Relaxed structures from a DFT study of Co substituting for Al at the coincidence interface of CoAl(110) with Si-terminated 3C-SiC(111)

They can include metastable forms and reference structures, such as a clean host or a free molecule. Learned potentials proposed many of the starting structures, and made any amorphous part.

A slab (Al55C44Co57Si44, net moment 2.3 μB), relaxed in r2SCAN with the first 38 atoms held:
200
Lattice="0 7.9847 0 -11.2921 0 0 0 0 35.11" pbc="T T F"
Si -11.187 0.045 14.008
Si -6.07 1.523 14.032
Si -9.134 2.209 14.029
Si -0.865 2.932 14.034
Si -3.974 3.649 14.024
Si -7.078 4.422 14.046
Si -10.122 5.13 14.016
Si -8.123 7.303 14.042
Si -2.944 0.818 14.053
Si -1.914 5.816 14.061
Si -5.025 6.6 14.153
C -10.834 1.752 14.62
C -8.781 3.946 14.565
C -4.68 0.401 14.7
C -7.77 1.037 14.666
C -2.584 2.525 14.655
C -5.688 3.203 14.692
C -0.515 4.695 14.684
C -6.773 6.158 14.713
C -9.86 6.859 14.686
C -1.639 7.537 14.672
C -3.655 5.357 14.825
Co -10.761 5.861 16.419
Co -2.365 6.054 16.444
Co -5.13 1.89 16.463
Al -9.284 3.845 16.522
Al -6.524 7.85 16.493
Al -9.372 7.861 16.482
Al -0.927 0.012 16.556
Co -7.895 1.794 16.568
Co -10.766 1.88 16.614
Co -2.351 2.011 16.609
Al -6.412 3.842 16.59
Al -0.85 3.897 16.56
Al -3.637 3.96 16.584
Co -7.697 5.817 16.551
Co -5.023 5.9 16.621
Al -3.747 7.962 16.569
Si -2.931 0.621 6.508
Si -6.003 1.353 6.517
Si -9.081 2.072 6.506
Si -0.873 2.799 6.498
Si -3.95 3.53 6.504
Si -7.027 4.257 6.503
Si -10.111 4.978 6.5
Si -1.899 5.703 6.504
Si -4.977 6.431 6.512
Si -8.061 7.156 6.512
Si -11.142 7.879 6.506
C -4.647 0.169 7.129
C -7.721 0.893 7.124
C -10.803 1.618 7.108
C -2.591 2.345 7.109
C -5.667 3.077 7.119
C -8.746 3.798 7.106
C -0.537 4.521 7.107
C -3.616 5.252 7.117
C -6.697 5.979 7.12
C -9.78 6.698 7.115
C -1.569 7.426 7.119
Si -4.65 0.192 9.026
Si -7.725 0.917 9.022
Si -10.808 1.644 9.006
Si -2.596 2.371 9.008
Si -5.671 3.102 9.018
Si -8.751 3.821 9.005
Si -0.543 4.544 9.004
Si -3.621 5.278 9.016
Si -6.699 6.002 9.018
Si -9.785 6.721 9.012
Si -1.575 7.451 9.018
C -9.448 0.458 9.627
C -1.235 1.192 9.627
C -4.311 1.918 9.638
C -7.388 2.644 9.631
C -10.469 3.366 9.62
C -2.261 4.092 9.628
C -5.336 4.825 9.646
C -8.417 5.542 9.631
C -0.216 6.265 9.629
C -3.29 6.996 9.656
C -6.364 7.717 9.656
Si -9.457 0.485 11.516
Si -1.238 1.219 11.518
Si -4.317 1.936 11.528
Si -7.396 2.664 11.522
Si -10.469 3.388 11.512
Si -2.258 4.109 11.518
Si -5.338 4.85 11.542
Si -8.424 5.564 11.521
Si -0.221 6.284 11.518
Si -3.295 7.018 11.557
Si -6.369 7.739 11.554
C -11.182 0.022 12.124
C -6.035 1.482 12.146
C -9.109 2.202 12.124
C -0.893 2.944 12.133
C -3.976 3.663 12.146
C -10.144 5.115 12.128
C -2.952 0.763 12.155
C -7.048 4.389 12.152
C -1.942 5.821 12.166
C -5.005 6.56 12.221
C -8.101 7.285 12.153
Al -9.325 1.875 18.529
Al -6.497 1.877 18.535
Co -10.737 3.902 18.525
Co -7.9 3.865 18.518
Al -9.325 5.871 18.472
Al -0.866 5.914 18.485
Co -7.92 7.844 18.524
Co -10.741 7.869 18.528
Co -5.119 7.889 18.544
Co -2.288 7.928 18.541
Al -3.709 1.912 18.556
Al -0.867 1.917 18.555
Co -5.059 3.894 18.568
Co -2.268 3.929 18.558
Al -6.484 5.87 18.59
Al -3.665 5.92 18.578
Co -10.735 1.898 20.54
Co -7.924 1.893 20.537
Al -9.329 3.891 20.526
Al -6.503 3.887 20.546
Al -0.852 3.903 20.537
Co -10.737 5.889 20.514
Co -7.921 5.873 20.538
Co -2.262 5.904 20.542
Al -9.328 7.876 20.523
Al -6.514 7.88 20.541
Al -3.685 7.893 20.549
Al -0.855 7.889 20.532
Co -5.098 1.897 20.551
Co -2.264 1.903 20.556
Al -3.672 3.901 20.56
Co -5.088 5.893 20.571
Al -9.331 1.897 22.541
Al -6.512 1.896 22.547
Al -0.852 1.898 22.547
Co -10.738 3.896 22.532
Co -7.921 3.891 22.537
Co -5.091 3.889 22.549
Co -2.262 3.895 22.545
Al -9.332 5.886 22.538
Al -6.509 5.887 22.547
Al -0.852 5.89 22.543
Co -10.738 7.883 22.529
Co -7.92 7.883 22.529
Co -5.094 7.89 22.544
Co -2.264 7.884 22.541
Al -3.675 1.897 22.553
Al -3.674 5.891 22.552
Co -10.738 1.896 24.542
Co -7.921 1.896 24.535
Co -5.092 1.894 24.546
Co -2.264 1.895 24.543
Al -9.334 3.893 24.542
Al -6.512 3.892 24.537
Al -3.671 3.893 24.547
Co -10.738 5.888 24.542
Co -7.923 5.889 24.533
Co -5.092 5.89 24.539
Co -2.261 5.888 24.542
Al -9.333 7.884 24.538
Al -6.512 7.884 24.537
Al -3.672 7.884 24.543
Al -0.852 7.884 24.547
Al -0.852 3.893 24.556
Co -10.733 3.89 26.534
Co -7.926 3.892 26.532
Co -5.09 3.892 26.518
Co -2.271 3.89 26.532
Co -10.735 7.885 26.526
Co -7.923 7.884 26.503
Co -5.087 7.882 26.503
Co -2.265 7.884 26.52
Al -9.333 1.891 26.583
Al -6.512 1.888 26.558
Al -3.668 1.893 26.576
Al -0.854 1.898 26.589
Al -9.334 5.893 26.581
Al -6.513 5.895 26.555
Al -3.668 5.889 26.572
Al -0.853 5.885 26.588
Co -6.501 3.892 28.435
Co -5.124 1.915 28.539
Co -5.124 5.867 28.535
Al -6.506 7.884 28.549
Co -10.731 1.902 28.583
Co -7.875 1.918 28.563
Co -2.279 1.902 28.559
Al -9.296 3.892 28.637
Al -3.716 3.891 28.634
Al -0.863 3.891 28.611
Co -10.731 5.88 28.581
Co -7.875 5.865 28.561
Co -2.279 5.881 28.559
Al -9.317 7.883 28.599
Al -3.68 7.884 28.572
Al -0.858 7.884 28.603
